Relaxed point defects in TeBa5Ag2P2O14 (R-3m)

Each is one defect in a periodic cell, named by the atoms that it adds and removes. Nearby atoms may have rearranged, and its site needn't be the most stable one. Unless it was free, the lattice is the bulk crystal's, which may come from another functional.

One O vacancy (Ag6Ba15O41P6Te3, charge +2), loosely relaxed in r2SCAN:
71
Lattice="0 -10.1524 0 -8.7922 -5.0762 0 0 3.3841 -12.3816" pbc="T T T"
O -8.788 -10.201 -11.3
Ba -5.901 -10.092 -11.251
O -1.28 -7.556 -11.275
O -7.252 -7.547 -11.304
O -5.799 -5.213 -11.272
Ba -2.924 -5.243 -11.282
Ba -8.621 -4.958 -11.274
O -4.504 -7.619 -11.237
O -7.345 -2.388 -11.24
O -3.908 -2.646 -11.085
O -2.576 -0.35 -11.064
Ag -0.078 -3.311 -9.886
Ag -2.856 -8.519 -9.819
Ag -5.769 -3.366 -9.818
Ba -5.891 -6.751 -8.836
Ba -0.023 -6.737 -8.827
Ba -3.057 -1.63 -8.644
O -7.733 -4.327 -8.482
O -1.823 -4.236 -8.451
O -4.77 -9.378 -8.448
O -3.062 -6.428 -8.401
O -0.2 -1.427 -8.396
O -6.003 -1.402 -8.292
O -7.259 -9.378 -8.116
O -4.313 -4.267 -8.039
O -1.419 0.754 -8.022
P -2.983 -5.017 -7.755
P -0.092 -0.006 -7.757
P -5.945 -10.106 -7.726
O -8.565 -5.2 -6.268
O -2.694 -5.132 -6.261
O -8.607 -11.93 -6.192
O -5.688 -10.123 -6.224
Ba -3.222 -8.362 -6.204
O -5.655 -6.816 -6.173
Ba -6.209 -3.366 -6.21
Ba -0.212 -3.298 -6.204
O -2.613 -1.776 -6.092
P -5.902 -6.757 -4.669
P -0.08 -6.764 -4.695
P -2.982 -1.725 -4.616
O -7.211 -7.476 -4.256
O -1.414 -7.46 -4.301
O -4.324 -2.451 -4.329
O -5.964 -5.287 -4.17
O -0.138 -5.29 -4.207
O -3.072 -10.414 -4.118
O -7.72 -12.552 -3.925
O -4.718 -7.443 -3.918
O -1.867 -2.438 -3.788
Ba -2.943 -5.09 -3.654
Ba -5.86 -10.156 -3.585
Ba -8.791 -5.099 -3.58
Ag -8.762 -8.496 -2.571
Ag -2.868 -8.447 -2.581
Ag -5.763 -3.395 -2.616
Ba -8.649 -11.906 -1.257
O -1.296 -9.407 -1.167
O -7.128 -9.346 -1.166
O -5.819 -11.749 -1.122
O -4.413 -9.421 -1.109
Ba -5.832 -6.817 -1.108
O -8.665 -6.647 -1.113
O -7.356 -4.266 -1.126
Ba -2.845 -1.638 -1.091
O -2.725 -6.703 -0.988
O -4.233 -4.274 -0.998
O -1.364 -4.426 -0.945
Te -5.815 -10.171 -0.018
Te -8.718 -5.054 -0.022
Te -2.882 -5.079 -0.004

One O vacancy (Ag6Ba15O41P6Te3, charge +1, atomic moments summing to 0.7 μB), loosely relaxed in r2SCAN:
71
Lattice="0 -10.1524 0 -8.7922 -5.0762 0 0 3.3841 -12.3816" pbc="T T T"
Te -2.759 -1.76 -12.328
O -8.781 -10.205 -11.296
Ba -5.802 -10.144 -11.282
O -7.237 -7.551 -11.297
O -1.265 -7.545 -11.277
O -5.794 -5.231 -11.267
Ba -2.914 -5.216 -11.324
Ba -8.63 -4.97 -11.332
O -4.499 -7.62 -11.216
O -7.341 -2.384 -11.217
O -4.029 -2.634 -11.102
O -2.626 -0.243 -11.084
Ag -0.155 -3.261 -9.965
Ag -2.829 -8.491 -9.8
Ag -5.775 -3.391 -9.798
Ba -5.911 -6.761 -8.85
Ba -0.02 -6.714 -8.844
Ba -3.083 -1.616 -8.691
O -7.753 -4.323 -8.488
O -4.79 -9.365 -8.429
O -3.082 -6.431 -8.382
O -1.844 -4.238 -8.444
O -0.223 -1.424 -8.382
O -6.015 -1.397 -8.248
O -7.284 -9.375 -8.1
O -4.329 -4.274 -8.006
O -1.434 0.756 -7.985
P -5.966 -10.092 -7.707
P -2.996 -5.019 -7.735
P -0.104 -0.002 -7.748
O -8.554 -5.198 -6.264
O -8.571 -11.95 -6.203
O -5.705 -10.086 -6.205
Ba -3.234 -8.348 -6.198
O -5.657 -6.792 -6.172
O -2.691 -5.135 -6.243
Ba -6.186 -3.385 -6.197
Ba -0.252 -3.305 -6.21
O -2.661 -1.784 -6.117
P -5.928 -6.752 -4.67
P -0.066 -6.777 -4.71
P -3.006 -1.705 -4.635
O -7.253 -7.468 -4.301
O -1.405 -7.466 -4.332
O -4.351 -2.416 -4.325
O -3.096 -10.382 -4.168
O -6.004 -5.287 -4.16
O -0.13 -5.302 -4.231
O -7.716 -12.563 -3.921
O -4.764 -7.456 -3.913
O -1.883 -2.408 -3.815
Ba -5.868 -10.167 -3.561
Ba -2.9 -5.107 -3.553
Ba -0.01 -0.02 -3.565
Ag -8.701 -8.463 -2.596
Ag -2.862 -8.496 -2.598
Ag -5.68 -3.439 -2.572
Ba -8.647 -11.9 -1.221
O -7.107 -9.372 -1.165
O -1.265 -9.409 -1.172
O -5.807 -11.77 -1.118
O -4.399 -9.45 -1.103
O -2.785 -6.722 -1.115
O -8.633 -6.638 -1.108
O -7.33 -4.26 -1.122
O -1.39 -4.345 -1.099
Ba -5.739 -6.791 -1.038
Ba -2.817 -1.733 -1.028
O -4.15 -4.327 -0.945
Te -5.799 -10.192 -0.012
Te -8.693 -5.049 -0.016

One Ag vacancy (Ag5Ba15O42P6Te3, charge -1), loosely relaxed in r2SCAN:
71
Lattice="0 -10.1524 0 -8.7922 -5.0762 0 0 3.3841 -12.3816" pbc="T T T"
Te -5.857 -6.768 -12.379
Te -2.937 -1.691 -12.379
Te -0.003 3.379 -12.377
Ba -5.897 -10.129 -11.295
O -4.497 -7.552 -11.259
O -1.362 -7.561 -11.259
O -7.211 -7.546 -11.273
O -5.855 -5.197 -11.259
O 0.001 -5.209 -11.272
Ba -2.898 -5.06 -11.296
O -7.434 -2.484 -11.259
O -4.299 -2.476 -11.261
O -1.587 -2.477 -11.273
O -2.938 -0.123 -11.257
Ba -0.008 -0.041 -11.294
Ag -2.932 -8.46 -9.789
Ag -5.867 -3.384 -9.789
Ba -5.974 -6.836 -8.887
Ba 0 -6.636 -8.885
Ba -2.814 -1.759 -8.886
O -7.072 -9.446 -8.232
O -4.561 -9.448 -8.224
O -8.789 -6.474 -8.241
O -2.975 -6.543 -8.237
O -4.22 -4.36 -8.232
O -1.71 -4.374 -8.219
O -7.532 -4.302 -8.221
O -5.824 -1.47 -8.235
O -1.256 0.773 -8.228
P -5.821 -10.173 -7.682
P -2.969 -5.095 -7.681
P 0.001 0.045 -7.682
Ba -8.781 -8.45 -6.279
O -8.791 -11.823 -6.238
O -5.811 -10.187 -6.155
Ba -2.926 -8.453 -6.208
O -5.888 -6.793 -6.232
O -2.995 -5.112 -6.154
Ba -5.852 -3.378 -6.206
O -2.904 -1.717 -6.231
O -0.005 0.05 -6.154
P -8.788 -11.825 -4.713
P -5.876 -6.782 -4.708
P -2.908 -1.706 -4.707
O -7.529 -12.552 -4.167
O -8.786 -10.369 -4.175
O -2.909 -10.405 -4.16
O -7.134 -7.503 -4.155
O -4.618 -7.508 -4.158
O -1.254 -7.473 -4.162
O -5.872 -5.329 -4.16
O -4.164 -2.431 -4.151
O -1.647 -2.429 -4.162
Ba -5.867 -10.154 -3.521
Ba -2.925 -5.079 -3.52
Ba -0.001 0.005 -3.521
Ag -8.791 -8.473 -2.581
Ag -2.924 -8.461 -2.584
Ag -5.867 -3.386 -2.583
O -5.852 -11.716 -1.137
O -7.207 -9.359 -1.132
O -4.497 -9.365 -1.122
O -1.36 -9.384 -1.138
O -2.95 -6.639 -1.136
O -7.434 -4.307 -1.133
O -4.298 -4.287 -1.121
O -1.586 -4.285 -1.132
O -0.002 -1.577 -1.118
Ba -5.862 -6.772 -1.031
Ba -2.931 -1.695 -1.025
Ba -0.001 -6.771 -0.935

One Ba vacancy (Ag6Ba14O42P6Te3, charge -2), loosely relaxed in r2SCAN:
71
Lattice="0 -10.1524 0 -8.7922 -5.0762 0 0 3.3841 -12.3816" pbc="T T T"
Te -5.861 -6.768 -12.332
Te -2.932 -1.692 -12.334
O -8.79 -10.235 -11.439
O -1.392 -7.569 -11.432
O -7.402 -2.494 -11.433
Ba -5.934 -10.185 -11.263
Ba -2.86 -5.113 -11.265
Ba -0.003 0.079 -11.265
O -4.519 -7.598 -11.222
O -7.255 -7.51 -11.226
O -5.808 -5.186 -11.228
O -4.274 -2.52 -11.222
O -1.54 -2.437 -11.226
O -2.981 -0.112 -11.228
Ag -2.765 -8.357 -9.763
Ag 0 -3.574 -9.765
Ag -6.033 -3.276 -9.763
Ba -5.854 -6.765 -8.823
Ba -2.929 -1.691 -8.821
O -6.902 -9.288 -8.362
O -3.143 -6.406 -8.362
O -7.521 -4.597 -8.382
O -1.88 -4.211 -8.357
O -5.639 -1.33 -8.359
O -1.265 0.481 -8.375
O -4.446 -9.339 -7.902
O -8.789 -6.692 -7.893
O -4.338 -4.264 -7.906
P -5.772 -10.098 -7.681
P -8.788 -5.161 -7.696
P -3.012 -5.023 -7.68
Ba -8.786 -8.868 -6.31
Ba -2.573 -8.242 -6.307
Ba -6.203 -3.17 -6.307
O -6.109 -10.29 -6.194
O -5.829 -6.783 -6.237
O -2.68 -5.219 -6.193
O -8.783 -4.756 -6.215
O -2.959 -1.711 -6.236
O -8.785 -11.821 -6.093
P -5.825 -6.785 -4.727
P -2.95 -1.709 -4.726
P -8.782 -11.828 -4.574
O -2.89 -10.41 -4.172
O -7.049 -7.567 -4.17
O -4.528 -7.464 -4.186
O -5.875 -5.334 -4.171
O -1.723 -2.497 -4.181
O -4.243 -2.385 -4.174
O -7.529 -12.547 -4.019
O -8.778 -10.382 -4.013
O -1.244 -7.464 -4.013
Ba -8.789 -5.14 -3.569
Ba -5.806 -10.123 -3.528
Ba -2.982 -5.047 -3.525
Ag -8.79 -8.469 -2.583
Ag -2.976 -8.456 -2.582
Ag -5.811 -3.38 -2.58
O -1.35 -9.387 -1.251
O -7.442 -4.312 -1.249
O -0.003 -1.575 -1.226
O -5.899 -11.711 -1.091
O -4.479 -9.407 -1.087
O -7.183 -9.33 -1.097
Ba 0 -6.741 -1.062
O -2.9 -6.638 -1.091
O -4.314 -4.33 -1.086
O -1.608 -4.256 -1.097
Ba -5.837 -6.781 -1.048
Ba -2.952 -1.706 -1.045
Te -0.001 0.001 -0.086

One P vacancy (Ag6Ba15O42P5Te3, charge -5), loosely relaxed in r2SCAN:
71
Lattice="0 -10.1524 0 -8.7922 -5.0762 0 0 3.3841 -12.3816" pbc="T T T"
O -7.183 -7.592 -11.372
O -5.855 -5.206 -11.377
O -1.61 -2.521 -11.375
O -2.934 -0.131 -11.373
O -8.785 -10.235 -11.278
Ba -5.849 -10.147 -11.263
O -4.467 -7.537 -11.299
O -1.377 -7.5 -11.324
Ba -2.949 -5.073 -11.262
O -4.322 -2.461 -11.293
O -7.419 -2.433 -11.329
Ba -0.001 0.01 -10.728
Ag -3.185 -8.329 -9.74
Ag -0.002 -3.651 -9.741
Ag -5.615 -3.249 -9.746
Ba -6.151 -6.602 -8.856
Ba -2.644 -1.524 -8.853
Ba -0.008 -7.097 -8.844
O -7.252 -4.194 -8.718
O -0.002 -1.77 -8.72
O -1.546 0.884 -8.713
O -4.475 -9.745 -8.09
O -6.91 -9.153 -8.088
O -2.608 -6.48 -8.105
O -4.329 -4.66 -8.072
O -1.893 -4.08 -8.103
O -6.204 -1.404 -8.105
P -5.864 -10.155 -7.558
P -2.936 -5.076 -7.558
Ba -6.51 -3.758 -6.35
Ba -2.284 -8.836 -6.347
Ba -8.791 -7.722 -6.335
O -0.002 -6.988 -6.145
O -6.065 -6.667 -6.148
O -2.726 -1.586 -6.148
O -5.867 -10.165 -6.041
O -2.916 -5.082 -6.04
O -8.789 -5.08 -5.809
P -8.786 -11.767 -4.653
P -5.807 -6.812 -4.656
P -2.973 -1.735 -4.654
O -8.78 -10.266 -4.332
O -4.495 -7.558 -4.349
O -4.281 -2.481 -4.338
O -7.542 -12.42 -3.986
O -3.027 -10.489 -3.977
O -6.973 -7.573 -3.973
O -1.235 -7.337 -3.972
O -5.746 -5.412 -3.983
O -1.799 -2.499 -3.985
Ba -5.833 -10.168 -3.58
Ba -2.954 -5.091 -3.579
Ba -0.002 0.051 -3.443
Ag -2.965 -8.437 -2.665
Ag -5.826 -3.365 -2.665
Ag -8.791 -8.487 -2.598
O -7.162 -9.439 -1.265
O -1.633 -4.366 -1.268
O -4.441 -9.402 -1.157
O -4.356 -4.324 -1.154
O -0.007 -1.523 -1.174
O -5.744 -11.76 -1.149
O -1.361 -9.272 -1.104
O -3.059 -6.685 -1.146
O -7.432 -4.203 -1.107
Ba -5.931 -6.791 -1.038
Ba 0 -6.712 -1.047
Ba -2.862 -1.717 -1.034
Te -5.836 -10.165 -0.065
Te -2.957 -5.087 -0.065
Te -0.001 -10.126 -0.011

One P vacancy (Ag6Ba15O42P5Te3, charge -4, atomic moments summing to 0.9 μB), loosely relaxed in r2SCAN:
71
Lattice="0 -10.1524 0 -8.7922 -5.0762 0 0 3.3841 -12.3816" pbc="T T T"
Te -0.008 -6.741 -12.369
O -7.193 -7.584 -11.357
O -5.851 -5.199 -11.358
O -1.607 -2.504 -11.357
Ba -5.862 -10.145 -11.259
O -1.389 -7.505 -11.278
Ba -2.946 -5.06 -11.259
O -7.43 -2.439 -11.29
O -2.938 -0.114 -11.345
O -8.788 -10.247 -11.238
O -4.493 -7.535 -11.229
O -4.311 -2.453 -11.25
Ba -8.789 -5.074 -10.79
Ag -3.092 -8.373 -9.785
Ag -0.006 -3.586 -9.769
Ag -5.684 -3.281 -9.771
Ba -8.776 -12.078 -8.817
Ba -6.145 -6.619 -8.847
Ba -2.687 -1.584 -8.844
O -7.308 -4.155 -8.717
O -0.048 -1.745 -8.711
O -1.51 0.885 -8.74
O -4.452 -9.641 -8.177
O -2.704 -6.546 -8.168
O -1.868 -4.183 -8.173
O -6.079 -1.398 -8.16
O -6.924 -9.19 -8.148
O -4.333 -4.633 -8.141
P -5.815 -10.127 -7.617
P -2.962 -5.121 -7.617
Ba -2.281 -8.838 -6.306
Ba -6.514 -3.764 -6.322
Ba 0.001 -2.633 -6.319
O -5.793 -10.126 -6.101
O 0.001 -6.997 -6.139
O -6.071 -6.661 -6.144
O -2.943 -5.129 -6.1
O -2.721 -1.582 -6.148
O -0.002 0.002 -5.78
P -5.805 -6.81 -4.652
P -2.972 -1.733 -4.652
P -8.784 -11.773 -4.645
O -8.777 -10.27 -4.331
O -4.491 -7.557 -4.348
O -4.281 -2.48 -4.338
O -7.535 -12.424 -3.987
O -3.022 -10.485 -3.978
O -6.974 -7.572 -3.972
O -1.235 -7.344 -3.971
O -5.746 -5.409 -3.981
O -1.796 -2.5 -3.991
Ba -5.83 -10.165 -3.602
Ba -2.955 -5.089 -3.602
Ba -0.001 0.04 -3.405
Ag -8.79 -8.49 -2.58
Ag -2.973 -8.432 -2.642
Ag -5.825 -3.363 -2.644
O -7.146 -9.436 -1.261
O -1.647 -4.351 -1.256
O -5.741 -11.768 -1.119
O -4.423 -9.415 -1.123
O -1.37 -9.287 -1.08
O -3.059 -6.681 -1.128
O -4.366 -4.315 -1.122
O -7.436 -4.218 -1.087
O -0.019 -1.531 -1.133
Ba -5.924 -6.787 -1.039
Ba -0.001 -6.718 -1.042
Ba -2.879 -1.709 -1.047
Te -5.835 -10.166 -0.051
Te -2.962 -5.082 -0.052

One interstitial O atom (Ag6Ba15O43P6Te3, charge -2), loosely relaxed in r2SCAN:
73
Lattice="0 -10.1524 0 -8.7922 -5.0762 0 0 3.3841 -12.3816" pbc="T T T"
Ba -8.777 -5.06 -11.511
O -1.765 -2.685 -11.469
O -3.219 -0.186 -11.451
O -4.449 -2.576 -11.418
Ba -5.943 -10.146 -11.322
O -7.292 -7.606 -11.326
O -1.466 -7.535 -11.317
O -5.921 -5.241 -11.317
Ba -2.975 -5.135 -11.316
O -7.519 -2.518 -11.321
O -4.573 -7.596 -11.22
O -0.034 -5.221 -11.227
Ag -5.924 -3.405 -9.86
Ag -2.436 -8.903 -9.665
Ag -0.164 -2.714 -9.669
O -1.14 -0.624 -9.518
Ba -3.136 -1.796 -8.936
Ba -5.91 -6.762 -8.845
Ba -0.007 -6.818 -8.84
O -4.665 -9.43 -8.369
O -1.688 -4.421 -8.382
O -7.168 -9.371 -8.286
O -2.908 -6.61 -8.318
O -4.204 -4.474 -8.273
O -7.423 -4.293 -8.286
O -5.983 -1.421 -8.231
P -2.907 -5.158 -7.773
P -5.915 -10.103 -7.743
O -8.455 -6.432 -7.414
O -0.983 0.949 -7.36
P -8.453 -4.901 -7.274
O -8.646 -11.53 -6.193
O -5.834 -10.039 -6.216
Ba -3.157 -8.402 -6.225
O -5.54 -6.795 -6.197
O -2.833 -5.134 -6.245
Ba -0.078 -3.606 -6.212
Ba -5.682 -3.324 -6.186
O -3.088 -1.837 -6.232
O -7.878 -4.607 -5.875
P -8.749 -11.782 -4.696
P -5.811 -6.8 -4.699
P -2.916 -1.696 -4.727
O -2.854 -10.361 -4.299
O -1.182 -7.564 -4.307
O -7.172 -7.429 -4.314
O -1.619 -2.389 -4.241
O -7.455 -12.427 -4.142
O -5.705 -5.38 -4.095
O -4.7 -7.656 -4.01
O -0.102 -5.329 -3.974
O -4.117 -2.355 -3.995
Ba -2.948 -5.104 -3.56
Ba -0.033 0.018 -3.573
Ba -5.865 -10.179 -3.522
Ag -2.923 -8.545 -2.638
Ag -5.978 -3.411 -2.642
Ag -0.011 -3.345 -2.595
O -3.076 -6.671 -1.326
O -4.4 -4.382 -1.302
O -7.191 -9.452 -1.24
O -1.676 -4.331 -1.21
O -0.121 -1.494 -1.226
O -5.874 -11.789 -1.122
O -4.505 -9.452 -1.13
O -1.413 -9.285 -1.116
Ba -5.915 -6.804 -1.142
Ba -0.066 -6.783 -1.053
O -7.506 -4.283 -1.141
Ba -3.022 -1.745 -1.03
Te -3.068 -5.147 -0.129
Te -5.881 -10.214 -0.013
Te -0.075 -10.126 -0.012

One interstitial O atom (Ag6Ba15O43P6Te3, charge -1, atomic moments summing to 0.9 μB), loosely relaxed in r2SCAN:
73
Lattice="0 -10.1524 0 -8.7922 -5.0762 0 0 3.3841 -12.3816" pbc="T T T"
Ba -8.626 -4.975 -11.543
O -1.703 -2.702 -11.406
O -4.379 -2.555 -11.352
O -3.198 -0.139 -11.372
Ba -5.93 -10.119 -11.318
O -1.377 -7.565 -11.28
O -7.251 -7.544 -11.291
O -5.837 -5.207 -11.332
Ba -2.932 -5.141 -11.31
O -7.437 -2.451 -11.343
O -4.528 -7.577 -11.228
O -0.023 -5.2 -11.232
Ag -5.914 -3.396 -9.85
Ag -0.19 -2.642 -9.691
Ag -2.372 1.162 -9.679
O -1.161 -0.668 -9.618
Ba -8.79 -11.805 -8.863
Ba -5.832 -6.791 -8.866
Ba -3.201 -1.847 -8.834
O -7.528 -4.352 -8.427
O -4.647 -9.462 -8.33
O -7.157 -9.394 -8.335
O -2.917 -6.594 -8.336
O -1.713 -4.39 -8.33
O -4.227 -4.466 -8.211
O -5.977 -1.444 -8.169
P -5.922 -10.109 -7.724
P -2.921 -5.162 -7.738
O -8.579 -6.513 -7.62
O -1.123 0.905 -7.594
P -8.587 -4.965 -7.463
O -8.682 -11.568 -6.193
O -5.908 -9.987 -6.201
Ba -3.17 -8.355 -6.187
O -5.587 -6.782 -6.191
O -2.841 -5.199 -6.211
Ba -0.034 -3.639 -6.187
Ba -5.805 -3.401 -6.166
O -3.153 -1.867 -6.213
O -8.1 -4.704 -6.032
P -8.78 -11.818 -4.694
P -5.851 -6.787 -4.691
P -2.951 -1.721 -4.712
O -2.881 -10.385 -4.289
O -1.23 -7.581 -4.309
O -7.203 -7.433 -4.312
O -7.503 -12.51 -4.155
O -1.651 -2.424 -4.246
O -5.79 -5.352 -4.108
O -4.727 -7.605 -3.982
O -0.102 -5.37 -3.958
O -4.149 -2.382 -3.973
Ba -0.025 0.018 -3.584
Ba -5.857 -10.191 -3.52
Ba -2.94 -5.074 -3.525
Ag -2.9 -8.499 -2.629
Ag -8.79 -8.419 -2.605
Ag -5.924 -3.403 -2.603
O -3.001 -6.635 -1.26
O -7.154 -9.415 -1.231
O -4.469 -9.449 -1.152
O -4.338 -4.345 -1.22
O -7.506 -4.228 -1.165
O -0.051 -1.483 -1.225
O -5.868 -11.771 -1.109
O -1.419 -9.321 -1.102
Ba -5.846 -6.766 -1.142
Ba -0.027 -6.769 -1.05
O -1.613 -4.29 -1.12
Ba -2.974 -1.718 -1.026
Te -3.004 -5.117 -0.056
Te -5.837 -10.192 -0.017
Te -0.037 -10.105 -0.021

One interstitial Ag atom (Ag7Ba15O42P6Te3, charge +1), loosely relaxed in r2SCAN:
73
Lattice="0 -10.1524 0 -8.7922 -5.0762 0 0 3.3841 -12.3816" pbc="T T T"
Te -5.797 -6.754 -12.374
Ba -5.648 -10.159 -11.488
Ba -8.637 -4.886 -11.502
O -1.517 -2.718 -11.48
O -0.016 -5.065 -11.43
O -7.217 -7.456 -11.253
O -1.309 -7.468 -11.31
O -5.74 -5.166 -11.273
Ba -2.864 -5.068 -11.345
O -4.225 -2.412 -11.303
O -4.49 -7.605 -11.245
O -7.406 -2.364 -11.224
O -2.681 -0.213 -11.188
Ag -2.887 -8.492 -9.853
Ag -5.834 -3.356 -9.847
Ag -7.974 -9.368 -9.713
Ag -0.629 -2.126 -9.742
Ba -0.198 -6.979 -8.789
Ba -5.881 -6.706 -8.837
Ba -3.341 -1.625 -8.686
O -7.755 -4.334 -8.488
O -4.768 -9.4 -8.4
O -1.895 -4.274 -8.436
O -3.103 -6.473 -8.327
O -6.154 -1.33 -8.214
O -4.383 -4.304 -8.062
O -1.436 0.645 -8.034
O -8.777 -6.534 -7.895
O -7.178 -9.182 -7.792
P -3.046 -5.036 -7.732
P -5.919 -10.076 -7.605
P -0.061 0.071 -7.613
O -8.633 -11.719 -6.183
Ba -3.24 -8.36 -6.156
O -5.606 -6.743 -6.181
O -2.798 -5.1 -6.226
O -2.731 -1.75 -6.151
O -5.544 -10.171 -6.139
O -8.56 -4.761 -6.147
Ba -0.416 -3.485 -6.122
Ba -6.158 -3.337 -6.15
P -5.953 -6.752 -4.697
P -0.089 -6.744 -4.677
P -3.015 -1.679 -4.653
O -7.307 -7.448 -4.409
O -1.402 -7.494 -4.347
O -4.354 -2.376 -4.299
O -3.06 -10.367 -4.154
O -6.011 -5.304 -4.138
O -0.181 -5.326 -4.052
O -7.701 -12.559 -3.991
O -4.835 -7.508 -3.917
O -1.879 -2.411 -3.884
Ba -0.019 0.018 -3.553
Ba -5.865 -10.137 -3.509
Ba -2.981 -5.057 -3.546
Ag -8.683 -8.415 -2.635
Ag -2.865 -8.437 -2.602
Ag -5.781 -3.358 -2.622
Ba -8.694 -11.796 -1.166
O -1.26 -9.327 -1.2
O -8.713 -6.593 -1.16
O -2.991 -6.568 -1.238
O -7.319 -4.291 -1.156
O -5.865 -11.695 -1.132
O -4.401 -9.419 -1.113
O -7.1 -9.28 -1.146
Ba -5.758 -6.756 -1.118
O -1.45 -4.306 -1.148
O -4.139 -4.139 -1.129
Ba -2.836 -1.636 -1.102
Te -8.713 -15.164 -0.052
Te -2.826 -5.063 -0.05

One interstitial P atom (Ag6Ba15O42P7Te3, charge +5), loosely relaxed in r2SCAN:
73
Lattice="0 -10.1524 0 -8.7922 -5.0762 0 0 3.3841 -12.3816" pbc="T T T"
O -8.682 -10.412 -11.319
Ba -5.862 -10.167 -11.314
O -1.221 -7.653 -11.277
O -7.206 -7.493 -11.307
O -4.525 -7.503 -11.303
Ba -2.852 -5.197 -11.311
O -1.704 -2.573 -11.277
O -3.033 -0.256 -11.317
Ba -0.079 -0.118 -11.306
O -5.853 -4.899 -11.081
O -7.123 -2.695 -10.866
O -4.583 -2.705 -10.835
P -5.858 -3.457 -10.648
Ag -2.853 -8.544 -9.898
Ag -0.08 -3.468 -9.905
Ba -5.865 -7.171 -8.942
Ba -0.002 -6.715 -8.764
Ba -2.94 -1.646 -8.759
O -2.928 -6.455 -8.565
O -7.885 -4.174 -8.526
O -0.061 -1.403 -8.542
Ag -5.892 -4.193 -8.381
O -3.896 -4.145 -8.401
O -7.126 -9.483 -8.321
O -4.619 -9.489 -8.337
O -1.491 -4.41 -8.16
O -5.875 -1.513 -8.242
O -1.475 0.659 -8.127
P -2.813 -5.113 -7.799
P -0.138 -0.038 -7.814
P -5.87 -10.2 -7.747
Ba -8.709 -8.224 -6.257
Ba -3.04 -8.221 -6.256
O -5.846 -6.764 -6.343
O -8.666 -5.284 -6.339
O -2.983 -5.334 -6.316
O -5.858 -10.135 -6.22
O -8.609 -12.038 -6.109
O -3.084 -1.897 -6.1
Ba -5.847 -2.763 -5.791
P -5.857 -6.583 -4.832
P -0.014 -6.624 -4.638
P -2.899 -1.546 -4.63
O -2.823 -10.171 -4.374
O -5.845 -5.088 -4.4
O -0.082 -5.099 -4.366
O -4.623 -7.265 -4.163
O -7.106 -7.246 -4.176
O -1.294 -7.287 -4.066
O -1.625 -2.211 -4.049
O -7.593 -12.256 -3.815
Ba -2.897 -4.976 -3.759
O -4.12 -2.088 -3.811
Ba -0.025 0.113 -3.767
Ba -5.863 -9.958 -3.624
Ag -8.766 -8.459 -2.666
Ag -2.948 -8.458 -2.673
Ag -5.852 -3.507 -2.603
Ba -5.863 -6.805 -1.574
O -1.36 -9.449 -1.253
O -1.583 -4.371 -1.257
O -5.872 -11.824 -1.216
Ba -0.003 -6.833 -1.202
Ba -2.927 -1.752 -1.197
O -7.196 -9.328 -1.109
O -4.527 -9.339 -1.114
O -7.327 -4.466 -1.071
O -8.651 -6.772 -1.048
O -3.079 -6.771 -1.046
O -4.413 -4.474 -1.049
Te -5.862 -10.298 -0.159
Te -2.876 -5.119 -0.139
Te -0.057 -0.042 -0.143

One interstitial P atom (Ag6Ba15O42P7Te3, charge +4, atomic moments summing to 0.8 μB), loosely relaxed in r2SCAN:
73
Lattice="0 -10.1524 0 -8.7922 -5.0762 0 0 3.3841 -12.3816" pbc="T T T"
O -8.657 -10.406 -11.32
Ba -5.855 -10.149 -11.34
O -1.194 -7.653 -11.26
O -7.2 -7.452 -11.291
O -4.52 -7.462 -11.291
Ba -2.859 -5.19 -11.32
O -1.725 -2.579 -11.268
O -3.052 -0.253 -11.321
Ba -0.069 -0.112 -11.316
O -5.85 -4.872 -11.248
O -7.118 -2.665 -11.086
O -4.581 -2.675 -11.056
P -5.857 -3.437 -10.669
Ag -2.848 -8.543 -9.886
Ag -0.074 -3.463 -9.894
Ba -5.857 -7.107 -8.921
Ba -8.755 -11.8 -8.776
Ba -2.992 -1.671 -8.78
O -2.91 -6.461 -8.55
O -7.957 -4.195 -8.479
O -0.122 -1.425 -8.529
Ag -5.917 -4.156 -8.385
O -7.129 -9.435 -8.294
O -4.624 -9.443 -8.329
O -3.873 -4.156 -8.294
O -5.88 -1.466 -8.255
O -1.447 -4.444 -8.132
O -1.558 0.609 -8.088
P -2.78 -5.128 -7.763
P -0.201 -0.062 -7.792
P -5.871 -10.16 -7.742
O -5.844 -6.862 -6.302
O -2.905 -5.389 -6.277
O -8.738 -5.334 -6.314
O -5.845 -10.125 -6.213
Ba -8.703 -8.226 -6.245
Ba -3.064 -8.23 -6.243
O -8.578 -12.047 -6.106
O -3.098 -1.902 -6.093
Ba -5.832 -2.763 -5.808
P -5.856 -6.61 -4.804
P 0.001 -6.639 -4.636
P -2.902 -1.556 -4.624
O -2.816 -10.183 -4.364
O -5.844 -5.101 -4.433
O -0.08 -5.115 -4.362
O -4.621 -7.267 -4.112
O -1.278 -7.31 -4.074
O -7.109 -7.248 -4.13
O -1.629 -2.229 -4.05
O -7.577 -12.263 -3.809
O -4.124 -2.092 -3.802
Ba -2.894 -5 -3.724
Ba -0.019 0.098 -3.741
Ba -5.865 -9.97 -3.604
Ag -8.786 -8.479 -2.664
Ag -2.92 -8.48 -2.669
Ag -5.851 -3.476 -2.617
Ba -5.86 -6.799 -1.542
Ba -8.787 -11.897 -1.183
O -5.867 -11.808 -1.166
O -4.515 -9.357 -1.154
O -1.36 -9.445 -1.202
O -7.202 -9.349 -1.15
O -1.577 -4.368 -1.212
Ba -2.926 -1.745 -1.178
O -8.684 -6.757 -1.088
O -3.04 -6.758 -1.092
O -7.356 -4.431 -1.13
O -4.377 -4.44 -1.114
Te -5.858 -10.247 -0.146
Te -2.903 -5.13 -0.13
Te -0.022 -0.052 -0.129
